Relaxed surfaces of HgGaInS4 (I-4)

Miller indices refer to the conventional cell with roughly a = 5.6 Å, c = 10.7 Å. A slab's termination, or an adsorbate's site, needn't be the most stable one. Unless it was free, the lattice is the bulk crystal's, which may come from another functional.

A (100) slab (4 Ga, 4 Hg, 4 In and 16 S atoms), relaxed in r2SCAN+rVV10:
28
Lattice="5.5242 0 0 0 10.835 0 0 0 25.8485" pbc="T T F"
S 3.855 1.011 7.083
S 1.195 4.133 7.347
In 2.808 2.677 8.453
Hg 5.417 0.716 8.814
Ga 0.325 5.014 9.122
S 1.342 6.829 9.925
S 4.2 3.984 10.139
S 3.993 9.428 10.112
S 1.536 1.479 10.373
In 5.485 8.144 11.549
Ga 2.787 10.743 11.477
Hg 2.743 5.495 11.661
S 4.102 1.406 12.647
S 1.136 3.98 12.941
S 1.626 9.397 12.907
S 4.185 6.823 13.202
Hg 0.019 0.077 14.187
In 2.802 2.726 14.3
Ga 5.499 5.326 14.372
S 1.226 6.897 15.475
S 4.293 4.011 15.737
S 4.086 9.402 15.71
S 1.421 1.412 15.924
Ga 2.437 10.432 16.726
Hg 2.869 6.133 17.035
In 5.479 8.095 17.395
S 1.567 9.551 18.502
S 4.431 6.428 18.766

A (121) slab (5 Ga, 5 Hg, 5 In and 20 S atoms), relaxed in r2SCAN+rVV10 with the first 12 atoms held:
35
Lattice="6.6789 0 0 0.1749 10.2768 0 0 0 25.9864" pbc="T T F"
S 2.193 2.114 11.499
Ga 6.679 1.485 11.59
S 1.225 6.106 11.987
In 5.624 5.158 12.192
S 0.282 9.598 12.312
Hg 4.569 8.831 12.795
S 5.438 2.813 12.972
S 4.477 6.529 13.908
Ga 2.285 5.9 13.999
S 3.335 0.244 14.396
In 1.23 9.573 14.601
S 2.392 3.737 14.721
S 3.439 7.457 7.172
S 2.449 1.072 7.512
In 1.396 6.435 7.85
S 0.752 4.202 7.994
Hg 0.817 10.056 8.248
S 6.601 7.994 9.109
Ga 4.394 7.351 9.179
S 5.694 1.64 9.599
In 3.414 0.768 9.702
Hg 2.136 4.142 9.992
S 4.516 5.213 9.997
S 3.285 8.738 10.642
Hg 6.656 3.046 15.1
S 1.501 7.316 15.65
Ga 4.426 0.504 16.326
S 6.65 0.706 16.35
In 3.149 3.738 17.047
S 5.622 4.371 17.083
Ga 6.679 6.368 17.133
S 5.505 8.147 17.913
S 3.328 1.476 17.97
Hg 3.561 6.908 18.208
S 1.775 5.391 18.502

A (100) slab (6 Ga, 6 Hg, 6 In and 24 S atoms), relaxed in r2SCAN+rVV10 with the first 18 atoms held:
42
Lattice="5.5242 0 0 0 10.835 0 0 0 31.3727" pbc="T T F"
S 4.132 1.418 12.694
S 1.151 4 12.935
S 1.611 9.417 12.913
S 4.154 6.835 13.154
Hg 0 0 14.305
In 2.762 2.709 14.305
Ga 0 5.417 14.305
S 1.37 6.835 15.456
S 4.373 4 15.675
S 3.913 9.417 15.698
S 1.392 1.418 15.916
Ga 2.762 0 17.067
Hg 2.762 5.417 17.067
In 0 8.126 17.067
S 4.132 1.418 18.218
S 1.611 9.417 18.437
S 1.151 4 18.46
S 4.154 6.835 18.678
S 3.872 1.011 7.088
S 1.214 4.143 7.333
In 2.81 2.674 8.448
Hg 5.421 0.73 8.838
Ga 0.335 5.032 9.1
S 1.332 6.854 9.907
S 4.226 3.976 10.123
S 3.971 9.468 10.124
S 1.541 1.512 10.386
In 5.483 8.186 11.535
Ga 2.795 10.79 11.518
Hg 2.747 5.475 11.593
Hg 0.015 0.058 19.78
In 2.803 2.769 19.838
Ga 5.491 5.373 19.854
S 1.221 6.929 20.986
S 4.316 4.051 21.248
S 4.06 9.394 21.25
S 1.43 1.436 21.465
Ga 2.427 10.449 22.272
Hg 2.866 6.148 22.535
In 5.477 8.091 22.925
S 1.548 9.561 24.039
S 4.415 6.428 24.284
